Relaxed structures: amorphous SiO2/HfO2 with an oxide layer of 75% Dy and 25% Bi

Each slab has the added oxide between SiO2 below and HfO2 above. Learned potentials melted, quenched and relaxed it. DFT then relaxed only its middle, for up to 12 steps.

A slab (Bi2Dy6Hf24O108Si24), relaxed in r2SCAN:
164
Lattice="10.5 0 0 0 10.5 0 0 0 29" pbc="T T F"
O 8.869 8.301 5.059
O 10.175 5.834 5.18
O 0.759 0.532 5.317
O 6.502 7.397 5.306
O 6.655 10.052 5.309
O 6.299 2.237 5.446
O 0.396 3.266 5.362
O 8.28 4 5.461
O 0.887 8.255 5.621
Si 10.03 7.358 5.747
Si 7.415 8.677 5.704
Si 9.808 4.388 5.855
O 5.803 4.938 5.858
Si 6.811 3.659 6.052
Si 0.844 1.93 6.167
Si 6.358 0.833 6.29
Si 0.954 9.727 6.302
Si 6.037 6.415 6.502
O 2.39 1.992 6.73
O 4.859 0.7 7.006
O 2.43 9.941 6.97
O 4.779 7.23 7.144
O 7.738 0.859 7.189
O 9.678 7.114 7.31
O 7.6 8.695 7.346
O 10.159 9.803 7.324
Si 3.263 0.778 7.441
O 10.222 1.77 7.367
O 9.866 4.404 7.47
O 6.827 3.411 7.649
O 7.197 6.24 7.66
Si 9.21 0.554 7.836
Si 8.287 7.394 8.079
O 2.878 5.903 8.211
O 4.265 3.652 8.468
Si 3.914 7.117 8.487
O 1.563 3.723 8.808
Si 5.825 3.419 8.912
Si 0.007 4.149 8.911
O 3.015 1.05 9.055
Si 2.98 4.51 9.075
O 3.133 8.41 9.11
O 9.068 0.463 9.42
O 5.059 6.906 9.637
O 9.645 3.054 9.729
O 8.55 7.381 9.665
O 6.282 4.677 9.794
O 10.395 5.488 9.831
O 6.209 2.144 9.887
Si 9.692 1.597 10.413
Si 2.406 1.113 10.588
O 3.132 4.831 10.608
O 0.745 1.218 10.675
Si 9.286 6.305 10.663
Si 2.706 8.667 10.664
O 1.132 8.387 10.765
Si 5.199 7.294 11.192
O 2.903 10.18 11.202
Si 6.69 4.871 11.305
Si 6.821 2.011 11.404
O 8.203 5.337 11.362
O 6.362 8.38 11.409
O 8.456 1.655 11.511
O 2.928 2.135 11.713
O 3.702 7.786 11.656
O 5.695 5.943 12.03
O 9.895 7.018 11.952
O 9.528 9.553 12.048
O 6.519 3.47 12.138
Si 0.204 8.437 12.13
O 6.231 0.744 12.165
Hf 7.538 9.71 12.261
Dy 2.054 4.14 12.359
O 10.407 4.007 12.967
O 1.138 8.348 13.397
O 3.226 5.405 13.61
Dy 3.287 1.017 13.926
O 7.341 9.143 14.044
Dy 5.162 4.541 14.154
O 4.197 9.408 14.246
O 1.778 2.918 14.315
Dy 2.931 7.484 14.339
Si 0.21 3.368 14.418
O 4.829 2.38 14.498
Bi 8.977 6.098 14.602
O 7.253 4.999 14.983
O 9.864 2.124 15.078
O 5.221 6.953 15.122
Hf 5.797 8.924 15.262
O 1.95 0.309 15.444
O 10.294 4.57 15.519
Hf 0.29 0.774 16.215
O 2.168 6.825 16.191
O 5.102 4.385 16.319
O 8.246 7.097 16.294
O 5.725 0.044 16.392
O 9.524 9.812 16.412
Dy 5.764 2.269 16.541
Hf 6.158 6.09 16.786
Bi 2.526 5.085 17.141
O 6.288 8.216 17.324
Dy 9.32 3.683 17.442
O 7.69 2.134 17.628
Hf 8.557 8.664 17.603
O 0.382 1.965 17.84
O 7.548 5.116 17.956
O 4.362 6.144 17.999
O 4.517 1.418 18.129
O 0.529 5.208 18.244
Hf 5.549 10.063 18.427
O 10.049 8.081 18.706
O 7.573 10.089 18.702
O 4.29 8.835 19.248
Hf 7.771 1.542 19.621
O 2.5 3.318 19.574
O 8.933 3.32 19.608
Hf 0.375 6.601 19.645
Hf 0.901 2.036 19.843
O 6.076 3.245 19.818
Hf 4.202 7.003 19.806
Hf 4.19 2.3 19.883
Hf 7.464 4.74 19.894
O 5.832 0.695 20.234
O 2.361 6.331 20.197
O 2.401 0.867 20.27
O 9.563 0.885 20.273
O 5.911 6.032 20.321
O 9.227 5.841 20.357
O 0.627 2.032 21.944
O 4.131 2.027 21.943
O 7.635 2.031 21.948
O 0.631 7.283 21.956
O 4.133 7.278 21.953
O 7.638 7.28 21.952
O 4.13 4.751 22.142
O 7.636 4.754 22.147
O 0.635 10.003 22.144
O 4.136 10.001 22.138
O 7.639 10.003 22.141
O 0.634 4.756 22.152
Hf 2.385 0.618 22.424
Hf 5.887 0.618 22.427
Hf 9.386 0.622 22.43
Hf 2.384 5.87 22.439
Hf 5.883 5.869 22.433
Hf 9.385 5.872 22.44
Hf 0.632 3.28 23.534
Hf 4.131 3.28 23.529
Hf 7.633 3.283 23.534
Hf 0.636 8.536 23.539
Hf 4.137 8.534 23.534
Hf 7.638 8.534 23.534
O 2.381 1.987 23.895
O 5.882 1.987 23.9
O 9.383 1.99 23.904
O 2.385 7.241 23.91
O 5.888 7.238 23.904
O 9.385 7.242 23.914
O 2.385 4.429 23.967
O 5.88 4.429 23.957
O 9.382 4.431 23.966
O 2.388 9.683 23.957
O 5.886 9.681 23.955
O 9.386 9.685 23.962

A slab (Bi2Dy6Hf24O108Si24), relaxed in r2SCAN:
164
Lattice="10.5 0 0 0 10.5 0 0 0 29" pbc="T T F"
O 4.819 0.511 5.197
O 5.513 8.206 5.349
O 2.461 5.691 5.361
O 10.147 10.12 5.437
O 2.208 0.648 5.525
O 5.112 5.533 5.538
O 7.657 6.452 5.502
O 1.726 8.403 5.464
O 7.354 10.024 5.465
O 3.628 3.132 5.551
O 10.402 6.494 5.731
Si 5.764 9.775 5.792
Si 3.611 1.467 5.874
Si 6.106 6.777 5.941
Si 1.202 9.896 5.944
Si 3.704 4.766 5.964
Si 1.471 6.856 5.998
Si 8.765 9.824 6.282
Si 8.962 6.721 6.473
O 8.879 8.307 6.878
O 5.441 9.821 7.399
O 8.666 0.412 7.471
O 3.866 1.414 7.474
O 6.324 6.992 7.546
O 1.096 9.805 7.548
O 8.414 3.063 7.619
O 3.632 4.993 7.584
O 1.766 6.825 7.607
O 8.94 5.704 7.752
Si 5.03 0.634 8.291
O 6.371 1.542 8.341
Si 7.987 1.631 8.268
Si 3.048 6.274 8.429
Si 8.961 4.293 8.549
O 4.09 7.516 8.627
O 0.989 1.538 8.704
O 0.04 3.918 8.91
Si 5.678 7.266 8.963
Si 0.934 10.461 9.028
O 6.378 8.598 9.65
O 4.598 0.106 9.743
Si 0.913 2.812 9.72
O 8.35 1.611 9.824
O 8.021 4.376 9.851
O 5.924 5.996 9.919
O 10.018 10.208 9.926
O 2.799 6.04 10.051
O 2.038 10.002 10.112
O 2.309 3.291 10.261
Si 5.31 9.453 10.63
Si 7.296 5.536 10.743
Si 9.46 1.037 10.816
O 8.312 6.765 10.808
O 0.078 2.182 11.029
O 4.409 8.178 11.075
Si 3.211 7.093 11.266
Dy 8.246 8.759 11.317
O 6.351 10.083 11.643
O 1.912 7.95 11.659
Si 1.989 9.584 11.707
O 6.758 4.971 12.149
O 8.784 0.553 12.184
Dy 2.849 4.038 12.166
O 3.673 6.132 12.477
O 0.737 10.118 12.493
O 3.368 10.073 12.462
O 1.313 5.189 13.238
O 7.597 8.205 13.238
Dy 6.933 0.517 13.592
O 1.763 2.696 13.593
O 6.806 2.637 13.839
Dy 0.059 1.03 13.924
Hf 6.074 4.499 13.947
O 5.407 9.253 14.045
Si 3.824 9.772 14.039
O 4.174 4.036 14.092
O 9.845 3.318 14.152
Si 0.817 3.965 14.186
Si 6.484 8.024 14.362
O 5.644 6.634 14.459
O 2.954 8.522 14.59
Bi 3.226 6.408 14.657
O 3.921 0.683 14.759
O 8.775 10.466 14.83
Dy 2.977 2.41 15.635
O 1.439 4.276 15.651
O 1.079 1.118 15.806
Bi 8.137 2.756 15.781
O 7.179 8.487 15.79
O 6.734 4.454 15.858
O 6.904 0.731 16.062
Si 8.042 9.909 16.264
O 9.487 9.779 17.213
O 4.637 2.643 17.383
O 9.828 2.701 17.523
O 4.702 6.313 17.518
O 9.901 6.426 17.617
O 2.004 6.502 17.612
O 2.021 2.632 17.699
O 4.69 9.753 17.682
Hf 0.678 1.05 17.797
O 7.163 2.774 17.843
Dy 0.679 4.58 17.774
O 7.165 6.327 17.832
O 1.729 9.72 17.777
O 7.191 9.713 17.822
Hf 5.996 4.623 17.911
Hf 5.845 1.003 18
Hf 0.657 7.981 18.057
Hf 5.866 7.992 18.08
Hf 3.322 2.769 19.222
Hf 3.303 6.245 19.162
Hf 8.6 6.279 19.225
Hf 3.246 9.784 19.2
O 9.713 0.957 19.34
Hf 8.619 2.786 19.272
O 4.473 4.488 19.273
Hf 8.561 9.801 19.315
O 9.644 4.518 19.41
O 4.421 1.039 19.458
O 4.414 7.989 19.471
O 9.724 8.131 19.48
O 1.906 1.009 19.634
O 1.982 4.545 19.621
O 7.137 0.986 19.674
O 7.146 4.534 19.659
O 1.898 7.987 19.688
O 7.142 8.053 19.711
O 3.063 2.769 21.335
O 3.059 6.267 21.334
O 3.065 9.782 21.336
O 8.316 2.769 21.353
O 8.311 6.273 21.352
O 8.32 9.779 21.353
O 0.534 2.769 21.539
O 5.79 2.771 21.545
O 0.531 6.268 21.536
O 5.786 6.273 21.539
O 0.537 9.771 21.541
O 5.791 9.774 21.544
Hf 1.651 1.021 21.821
Hf 6.905 1.022 21.838
Hf 1.647 4.519 21.819
Hf 6.901 4.522 21.835
Hf 1.646 8.02 21.817
Hf 6.901 8.022 21.836
Hf 4.311 2.77 22.926
Hf 9.568 2.767 22.936
Hf 4.309 6.27 22.923
Hf 9.565 6.267 22.935
Hf 4.313 9.774 22.924
Hf 9.57 9.769 22.936
O 3.02 1.026 23.297
O 8.274 1.021 23.314
O 3.016 4.522 23.292
O 8.27 4.52 23.309
O 3.017 8.023 23.286
O 8.271 8.022 23.309
O 0.217 1.018 23.356
O 5.46 1.021 23.358
O 0.213 4.518 23.353
O 5.456 4.524 23.353
O 0.213 8.015 23.351
O 5.456 8.021 23.354

A slab (Bi2Dy6Hf24O108Si24), relaxed in r2SCAN:
164
Lattice="10.5 0 0 0 10.5 0 0 0 29" pbc="T T F"
O 3.666 2.724 5.238
O 3.032 5.545 5.161
O 1.016 7.548 5.196
O 10.329 9.98 5.386
O 8.821 7.913 5.462
O 4.324 0.111 5.622
O 6.169 8.656 5.586
O 1.853 0.997 5.769
O 6.963 6.157 5.826
Si 2.386 6.914 5.843
O 3.54 8.05 5.824
O 9.912 2.078 5.883
Si 3.625 4.202 5.928
Si 10.304 8.427 5.864
Si 3.38 1.358 6.09
Si 7.364 7.682 6.13
Si 0.332 0.782 6.205
Si 4.714 9.126 6.167
O 7.902 3.769 6.314
O 5.187 4.408 6.295
O 10.488 4.592 6.606
Si 9.413 3.357 6.75
Si 6.7 4.818 6.672
O 2.556 3.998 7.151
O 1.871 6.428 7.327
O 10.494 8.426 7.495
Si 1.29 4.928 7.563
O 3.558 1.579 7.697
O 7.48 7.823 7.729
O 0.295 0.471 7.808
O 4.841 9.188 7.769
O 9.469 2.91 8.311
O 6.757 5.049 8.283
Si 10.331 9.633 8.584
O 8.74 9.843 8.839
O 4.723 3.605 8.911
Si 4.246 2.081 9.033
O 0.863 4.488 9.089
Si 7.733 8.613 9.145
O 5.465 0.999 9.184
Si 5.068 9.915 9.165
Si 5.895 4.506 9.524
Si 10.332 3.311 9.632
O 6.348 9.17 9.773
O 0.665 9.247 9.889
O 3.809 9.708 10.124
O 3.252 2.004 10.261
O 5.187 5.689 10.344
O 0.483 2.052 10.4
O 8.314 7.899 10.439
O 6.842 3.68 10.55
O 9.455 3.966 10.845
O 8.212 5.864 11.443
Si 7.982 4.284 11.534
O 3.733 7.499 11.48
Si 0.654 9.161 11.524
Si 3.646 9.121 11.636
Si 4.928 6.481 11.708
Si 3.276 2.372 11.836
O 2.713 3.941 11.944
O 10.389 0.024 12.017
Si 0.522 1.538 11.983
Si 7.839 7.467 11.989
O 0.086 7.777 12.071
O 2.147 9.348 12.109
Bi 6.484 0.376 12.154
O 6.226 7.218 12.239
O 4.763 2.21 12.43
O 2.084 1.482 12.454
Dy 10.379 5.714 12.576
O 4.758 9.714 12.633
O 7.806 9.095 12.661
O 10.209 2.481 12.965
O 4.483 5.535 13.001
O 7.738 3.939 13.08
Si 3.051 4.715 13.331
O 8.555 6.983 13.473
O 1.946 5.877 13.592
O 7.043 1.166 13.977
Dy 5.845 3.074 14.262
O 3.459 3.644 14.445
Hf 8.569 8.826 14.571
O 10.265 5.266 14.685
Dy 9.169 1.979 14.775
Bi 4.68 6.858 15.147
Dy 8.175 5.569 15.209
O 5.987 5.308 15.303
O 9.521 10.365 15.252
Hf 1.166 6.509 15.58
O 7.719 3.39 15.737
O 9.895 7.711 15.739
O 7.071 8.432 15.821
O 3.134 5.756 15.967
O 2.248 8.233 15.986
O 0.095 2.796 16.238
O 5.234 2.607 16.314
Dy 3.311 3.552 16.688
O 0.934 5.494 17.34
O 8.233 5.319 17.43
Dy 9.954 9.464 17.361
O 1.356 0.098 17.503
O 7.967 0.127 17.5
Hf 6.58 3.602 17.476
Hf 10.034 3.903 17.677
Hf 2.668 9.037 17.72
Hf 6.648 9.063 17.73
O 4.666 9.868 17.662
O 4.835 4.651 17.783
O 3.18 2.054 18.436
O 8.423 2.889 18.374
O 6.062 7.271 18.416
O 0.891 8.162 18.507
O 8.417 8.208 18.495
O 3.249 7.36 18.708
O 6.144 2.173 18.893
O 0.646 3.014 18.982
Hf 4.631 0.874 19.102
Hf 8.062 6.378 19.131
Hf 8.034 1.141 19.193
Hf 1.346 1.222 19.158
Hf 4.67 6 19.187
Hf 1.346 6.358 19.171
O 9.929 0.257 19.498
O 9.922 5.496 19.571
O 6.464 10.219 19.645
O 2.871 5.072 19.713
O 6.539 5.078 19.701
O 2.903 10.283 19.692
O 1.188 1.065 21.31
O 4.695 1.067 21.305
O 8.198 1.061 21.314
O 1.184 6.312 21.311
O 4.693 6.312 21.307
O 8.19 6.311 21.31
O 1.188 3.788 21.499
O 4.691 3.79 21.5
O 8.189 3.783 21.5
O 1.192 9.04 21.502
O 4.696 9.042 21.49
O 8.198 9.037 21.502
Hf 2.939 4.908 21.792
Hf 6.442 4.908 21.794
Hf 9.938 4.907 21.792
Hf 2.945 10.159 21.788
Hf 6.449 10.159 21.789
Hf 9.945 10.16 21.8
Hf 1.19 2.323 22.891
Hf 4.692 2.325 22.889
Hf 8.191 2.323 22.895
Hf 1.189 7.574 22.891
Hf 4.692 7.577 22.884
Hf 8.191 7.572 22.892
O 2.947 1.035 23.256
O 6.443 1.036 23.258
O 9.946 1.034 23.271
O 2.94 3.476 23.319
O 6.44 3.477 23.324
O 9.939 3.475 23.32
O 2.94 6.287 23.256
O 6.442 6.286 23.263
O 9.939 6.283 23.263
O 2.946 8.726 23.313
O 6.44 8.727 23.314
O 9.942 8.725 23.327

A slab (Bi2Dy6Hf24O108Si24), relaxed in r2SCAN:
164
Lattice="10.5 0 0 0 10.5 0 0 0 29" pbc="T T F"
O 9.397 2.346 5.037
O 8.346 4.826 5.044
O 0.727 4.237 5.071
Si 9.644 3.925 5.439
O 1.41 1.772 5.507
O 10.32 10.194 5.528
O 3.377 3.662 5.714
O 6.551 6.678 5.651
Si 10.37 1.303 5.823
Si 1.814 3.294 5.917
O 2.364 9.515 6.032
Si 7.235 5.285 6.16
O 6.019 4.172 6.306
O 4.699 8.564 6.256
Si 0.819 9.331 6.483
O 4.219 6.012 6.575
Si 5.361 7.169 6.643
Si 4.443 4.417 6.698
O 0.429 7.787 6.811
O 9.6 4.135 7.026
Si 3.451 9.07 7.16
O 9.992 1.498 7.404
O 1.483 3.366 7.515
O 7.773 5.666 7.67
O 2.749 7.837 7.998
O 0.869 9.965 7.983
Si 0.24 4.218 8.144
O 4.112 3.984 8.223
Si 1.226 7.245 8.159
O 5.928 7.349 8.17
O 4.053 10.207 8.163
O 0.948 5.666 8.256
Si 10.428 0.563 8.658
Si 6.997 6.377 8.894
O 9.023 10.447 9.154
O 6.355 0.755 9.412
Si 4.834 0.102 9.521
O 10.102 3.656 9.511
O 0.598 7.782 9.557
O 0.872 1.292 9.728
Si 4.449 4.605 9.745
O 7.969 7.338 9.728
O 5.902 5.48 9.783
Si 7.82 0.484 10.105
O 3.701 1.148 10.062
O 3.427 5.663 10.397
O 5.004 9.323 10.417
Si 2.184 1.176 10.655
O 8.419 1.862 10.725
Si 9.135 3.362 10.788
O 7.994 4.452 10.927
O 4.786 3.52 10.968
Si 0.396 7.253 11.076
Dy 4.62 7.445 11.153
Si 7.999 8.106 11.188
O 7.694 9.738 11.173
O 0.523 5.722 11.428
O 2.303 2.566 11.477
O 1.907 10.386 11.562
O 9.548 7.967 11.68
O 1.78 7.806 11.873
O 6.811 7.352 11.993
Si 3.804 2.762 12.115
O 10.002 3.314 12.194
Dy 6.599 4.867 12.458
Si 2.223 9.22 12.631
Dy 2.265 5.589 12.8
O 3.799 8.921 12.808
O 4.413 1.472 12.854
O 4.651 6.194 12.974
O 3.514 3.811 13.319
Si 9.879 4.174 13.554
Bi 5.681 9.858 13.63
O 6.449 3.136 13.794
O 8.417 4.844 13.826
O 1.317 9.449 13.918
O 0.543 5.139 14.146
Bi 9.292 0.219 14.179
O 7.865 9.244 14.271
Si 4.458 6.724 14.54
O 2.861 6.986 14.603
O 9.887 3.016 14.764
O 5.501 7.969 14.842
Dy 4.391 2.385 14.935
Hf 7.653 3.259 15.332
O 5.187 0.292 15.502
O 2.389 1.824 15.514
O 5.044 5.512 15.465
O 9.826 7.465 15.545
O 8.171 1.355 15.656
Dy 7.594 7.719 15.835
Dy 1.188 8.524 15.839
O 10.359 10.475 16.033
Hf 0.707 2.283 16.167
Hf 10.349 5.639 16.232
O 5.949 3.141 16.388
O 8.379 4.881 16.606
O 1.044 4.1 16.935
O 1.509 6.639 16.919
O 7.584 9.387 17.099
Hf 5.342 4.797 17.368
Hf 5.607 0.055 17.486
Hf 9.009 0.149 17.778
O 6.553 6.627 17.77
O 10.392 1.74 17.915
O 4.033 1.095 18.03
O 4.048 6.425 18.028
O 3.76 3.886 18.136
O 9.892 6.273 18.146
O 7.173 1.147 18.194
Hf 2.255 5.403 18.373
O 5.132 8.846 18.379
O 10.16 9.223 18.58
Hf 8.152 5.469 18.817
Si 5.277 7.291 18.756
O 6.551 4.133 18.853
Hf 3.495 2.307 19.539
O 8.983 3.815 19.548
O 1.719 3.833 19.567
Hf 10.452 7.62 19.686
Hf 7.236 2.443 19.752
Hf 0.17 2.583 19.766
O 1.663 6.62 19.881
O 1.828 1.334 20.115
O 8.942 1.265 20.09
O 5.369 1.745 20.176
O 5.529 6.626 20.151
O 8.762 6.725 20.227
O 0.105 2.615 21.809
O 3.611 2.612 21.807
O 7.111 2.613 21.808
O 0.104 7.867 21.822
O 3.61 7.863 21.819
O 7.112 7.865 21.821
O 0.112 0.087 22.008
O 3.612 0.085 22.005
O 7.114 0.085 22.008
O 0.113 5.34 22.015
O 3.613 5.338 22.011
O 7.115 5.338 22.013
Hf 1.863 1.201 22.29
Hf 5.364 1.2 22.29
Hf 8.862 1.203 22.293
Hf 1.863 6.453 22.305
Hf 5.365 6.452 22.304
Hf 8.863 6.456 22.308
Hf 0.113 3.864 23.396
Hf 3.613 3.863 23.393
Hf 7.114 3.862 23.396
Hf 0.112 9.12 23.403
Hf 3.613 9.118 23.4
Hf 7.113 9.118 23.402
O 1.862 2.57 23.761
O 5.363 2.569 23.762
O 8.861 2.57 23.768
O 1.866 5.011 23.827
O 5.363 5.009 23.826
O 8.864 5.011 23.828
O 1.86 7.824 23.775
O 5.362 7.823 23.776
O 8.86 7.824 23.783
O 1.864 10.265 23.821
O 5.362 10.265 23.822
O 8.863 10.267 23.824

A slab (Bi2Dy6Hf24O108Si24), relaxed in r2SCAN:
164
Lattice="10.5 0 0 0 10.5 0 0 0 29" pbc="T T F"
O 9.19 0.723 5.037
O 6.332 1.3 5.016
O 3.861 0.31 5.18
O 1.359 10.039 5.263
O 3.289 8.157 5.443
O 3.444 5.372 5.596
Si 7.74 1.018 5.791
Si 2.856 9.693 5.826
Si 10.483 0.13 5.908
Si 4.929 1.329 5.87
O 4.402 2.863 5.95
Si 3.821 6.833 6.223
O 5.456 6.79 6.24
Si 3.469 4.04 6.546
O 7.414 4.981 6.509
O 1.947 3.514 6.595
O 8.003 7.577 6.606
O 7.447 10.14 6.573
O 9.841 3.925 6.744
O 0.426 1.409 6.778
O 7.867 2.301 6.777
O 9.927 9.384 6.782
Si 6.879 6.454 6.934
Si 0.567 2.962 7.17
Si 8.284 3.799 7.205
Si 8.409 9.022 7.211
O 5.157 0.792 7.404
O 3.045 9.826 7.456
O 3.082 6.84 7.701
O 3.98 4.497 8.051
O 5.314 8.679 8.224
Si 4.472 10.071 8.229
O 6.716 6.516 8.553
O 0.556 2.949 8.788
O 8.104 3.951 8.797
O 8.279 9.181 8.803
Si 3.367 5.791 8.873
Si 5.685 7.494 9.314
O 1.997 5.5 9.658
O 3.972 10.386 9.741
O 4.453 6.571 9.832
O 3.241 2.766 9.898
Si 1.607 2.516 10.001
O 5.69 3.882 10.019
O 6.723 0.197 10.143
O 1.496 0.881 10.161
Si 7.306 3.867 10.184
Si 7.608 9.345 10.242
O 6.536 8.146 10.538
Si 2.686 10.349 10.766
O 7.701 2.472 10.929
Si 4.454 3.227 10.895
O 2.34 8.735 11.017
Si 1.268 5.223 11.094
O 1.203 3.582 11.195
Si 6.638 1.311 11.296
O 7.744 4.982 11.259
O 10.219 5.673 11.274
O 8.686 9.492 11.452
O 5.185 1.909 11.594
O 3.991 4.128 12.121
O 2.024 6.22 12.134
O 2.937 0.473 12.204
Si 8.975 5.398 12.284
Si 2.63 7.748 12.333
O 7.182 0.708 12.702
O 4.137 7.633 12.828
Si 8.521 10.234 12.903
Bi 5.881 6.296 12.957
O 8.329 6.673 13.017
O 9.309 4.264 13.426
O 9.657 0.717 13.516
O 1.728 8.452 13.532
Dy 1.651 0.535 13.862
O 1.695 2.686 13.936
Dy 3.879 2.998 14.085
O 5.99 4.321 14.08
O 8.342 9.224 14.149
Dy 7.759 2.792 14.376
O 3.722 0.831 14.771
Dy 0.572 4.099 14.987
O 6.353 6.736 14.996
O 0.168 6.815 15.031
Si 1.138 8.131 15.049
Dy 8.44 7.335 15.142
O 7.238 0.792 15.286
O 0.456 9.632 15.305
O 9.689 2.268 15.613
Hf 9.069 0.151 15.696
O 5.582 2.635 15.736
Hf 5.227 0.686 15.994
O 2.919 3.741 16.002
O 2.35 7.984 16.113
Bi 5.927 4.747 16.19
O 8.015 4.081 16.279
O 5.594 9.291 16.559
O 8.879 8.929 16.758
O 0.587 4.002 17.318
Hf 2.408 2.792 17.631
Hf 9.337 2.932 17.552
O 8.314 1.163 17.673
O 4.032 1.355 17.679
O 0.711 1.568 17.852
O 4.229 6.693 17.892
O 0.553 6.825 17.947
O 7.557 7.063 18
Hf 2.387 7.844 18.083
Hf 5.702 8.185 18.124
Hf 9.601 8.151 18.455
O 0.97 9.235 18.612
O 3.818 9.134 18.806
O 8.98 4.347 18.992
O 5.937 4.56 19.024
O 2.761 4.14 19.056
O 6.24 9.755 19.247
Dy 0.61 5.242 19.369
Hf 0.542 0.474 19.514
Hf 4.332 0.453 19.481
Hf 7.7 0.606 19.526
Hf 4.238 5.504 19.531
Hf 7.55 5.659 19.504
O 9.223 9.73 19.617
O 2.447 1.305 19.929
O 2.461 6.723 19.917
O 5.946 1.648 20.008
O 9.464 1.762 20.003
O 9.344 6.814 20.008
O 5.842 6.919 20.041
O 0.672 0.421 21.639
O 4.169 0.422 21.641
O 7.671 0.421 21.64
O 0.673 5.672 21.643
O 4.17 5.671 21.644
O 7.668 5.673 21.644
O 0.669 2.943 21.832
O 4.17 2.944 21.837
O 7.671 2.944 21.835
O 0.67 8.193 21.835
O 4.173 8.196 21.833
O 7.669 8.193 21.838
Hf 2.419 1.826 22.125
Hf 5.92 1.826 22.125
Hf 9.42 1.825 22.124
Hf 2.421 7.076 22.128
Hf 5.919 7.074 22.13
Hf 9.42 7.075 22.129
Hf 0.671 4.409 23.223
Hf 4.169 4.41 23.226
Hf 7.67 4.41 23.224
Hf 0.671 9.66 23.221
Hf 4.172 9.66 23.222
Hf 7.671 9.659 23.223
O 2.419 0.45 23.597
O 5.921 0.444 23.592
O 9.42 0.445 23.593
O 2.42 5.7 23.6
O 5.917 5.695 23.6
O 9.42 5.696 23.598
O 2.417 3.258 23.651
O 5.921 3.254 23.654
O 9.421 3.256 23.652
O 2.421 8.51 23.65
O 5.919 8.504 23.659
O 9.421 8.506 23.655

A slab (Bi2Dy6Hf24O108Si24), relaxed in r2SCAN:
164
Lattice="10.5 0 0 0 10.5 0 0 0 29" pbc="T T F"
O 3.067 4.83 5.149
O 4.667 7.1 5.217
O 5.625 4.54 5.269
O 2.52 8.545 5.344
O 5.421 1.825 5.53
O 1.335 2.779 5.559
O 0.708 10.421 5.601
Si 4.436 5.567 5.663
O 0.04 7.7 5.679
O 4.965 9.688 5.662
O 9.241 5.176 5.79
O 7.597 3.036 6.028
Si 4.02 8.399 5.953
O 3.071 0.876 6.05
Si 5.995 3.208 6.134
Si 1.106 8.886 6.062
Si 1.522 1.25 6.164
Si 2.011 4.146 6.191
Si 4.64 0.647 6.295
Si 10.241 6.297 6.457
O 1.077 5.396 6.645
Si 8.636 4.002 6.759
O 4.352 5.691 7.284
O 9.753 3.099 7.5
O 2.792 3.655 7.544
O 3.855 8.33 7.583
O 1.115 1.322 7.709
O 5.402 3.393 7.658
O 1.316 8.785 7.688
O 5.012 0.699 7.88
O 7.817 4.798 7.915
O 9.558 6.74 7.876
Si 4.153 4.334 8.143
Si 10.461 2.067 8.518
Si 2.661 8.774 8.605
Si 8.626 5.834 8.845
O 9.433 0.889 9.018
O 3.027 10.253 9.157
Si 4.484 0.409 9.379
O 4.064 4.673 9.674
O 9.56 4.94 9.801
O 7.791 6.802 9.794
O 0.44 2.778 9.9
O 2.309 7.946 9.967
O 0.091 9.188 10.102
O 7.962 9.551 10.223
O 5.423 9.901 10.209
Si 9.404 10.26 10.186
O 4.406 1.729 10.308
Si 0.19 4.191 10.663
O 1.585 4.982 10.66
Si 3.163 4.805 10.993
Si 1.291 8.65 11.056
Si 6.625 9.37 11.135
O 6.559 5.1 11.303
Si 7.191 6.557 11.296
O 6.217 7.833 11.526
O 9.651 0.503 11.596
O 2.061 9.886 11.805
Si 4.375 2.191 11.875
O 3.392 3.466 11.859
O 3.616 6.05 11.862
O 10.017 4.213 12.148
Dy 7.721 3.674 12.261
O 0.695 7.794 12.26
O 5.892 2.32 12.479
O 8.25 6.701 12.573
O 6.889 9.98 12.597
O 3.564 1.18 12.872
Si 2.279 0.247 13.138
Si 9.718 0.69 13.178
Dy 10.443 6.193 13.323
O 8.781 1.981 13.433
Si 3.455 6.013 13.485
O 0.81 0.898 13.59
O 4.066 7.478 13.835
O 1.935 5.706 13.907
O 4.427 4.806 14.038
O 9.165 9.965 14.134
Dy 6.821 1.01 14.175
Dy 7.445 8.132 14.242
O 7.497 4.258 14.328
O 2.61 9.965 14.527
O 5.881 9.687 15.087
O 9.46 7.339 15.246
Hf 4.103 8.713 15.293
Dy 0.483 9.122 15.418
Bi 9.351 3.758 15.454
Bi 5.719 4.41 15.526
O 5.606 2.14 15.598
O 5.965 6.993 15.646
O 2.216 7.79 15.769
O 8.467 2.005 15.981
O 8.303 4.965 17.091
O 0.341 0.216 17.287
O 3.966 0.167 17.266
O 0.266 2.876 17.255
O 4.137 8.15 17.316
Hf 5.723 1.312 17.426
O 0.595 5.614 17.369
O 3.865 5.613 17.414
O 0.384 8.156 17.381
O 7.518 0.095 17.477
Hf 2.201 6.941 17.545
Dy 2.244 1.623 17.611
Hf 5.66 6.897 17.632
Hf 9.344 6.856 17.576
O 7.522 7.72 17.584
Hf 9.129 1.572 17.849
O 4.349 2.753 17.936
O 7.113 2.58 18.235
Hf 0.497 4.251 18.898
Hf 3.827 4.341 18.985
Hf 7.71 4.274 18.977
O 2.254 8.343 19.042
Hf 7.505 9.296 19.001
Hf 0.473 9.482 18.974
Hf 3.998 9.503 18.966
O 2.147 3.157 19.106
O 5.845 5.325 19.176
O 5.695 8.256 19.222
O 9.294 8.286 19.2
O 9.334 3.067 19.288
O 5.656 0.338 19.392
O 2.227 0.351 19.391
O 2.211 5.643 19.433
O 9.278 5.669 19.379
O 9.262 0.297 19.457
O 0.5 4.453 21.081
O 3.997 4.452 21.082
O 7.497 4.452 21.08
O 0.499 9.703 21.079
O 3.998 9.702 21.08
O 7.499 9.703 21.078
O 0.5 1.73 21.274
O 4 1.729 21.275
O 7.499 1.729 21.273
O 0.5 6.98 21.274
O 3.999 6.978 21.277
O 7.5 6.979 21.273
Hf 2.249 0.617 21.564
Hf 5.749 0.616 21.563
Hf 9.25 0.617 21.562
Hf 2.248 5.866 21.566
Hf 5.749 5.865 21.565
Hf 9.25 5.866 21.565
Hf 0.5 3.201 22.663
Hf 4 3.201 22.665
Hf 7.499 3.201 22.664
Hf 0.5 8.453 22.664
Hf 4 8.452 22.665
Hf 7.5 8.452 22.661
O 2.247 4.496 23.041
O 5.749 4.497 23.04
O 9.249 4.495 23.037
O 2.247 9.747 23.038
O 5.75 9.747 23.037
O 9.248 9.746 23.035
O 2.25 2.054 23.088
O 5.749 2.056 23.088
O 9.249 2.054 23.087
O 2.249 7.305 23.09
O 5.751 7.307 23.087
O 9.249 7.305 23.089
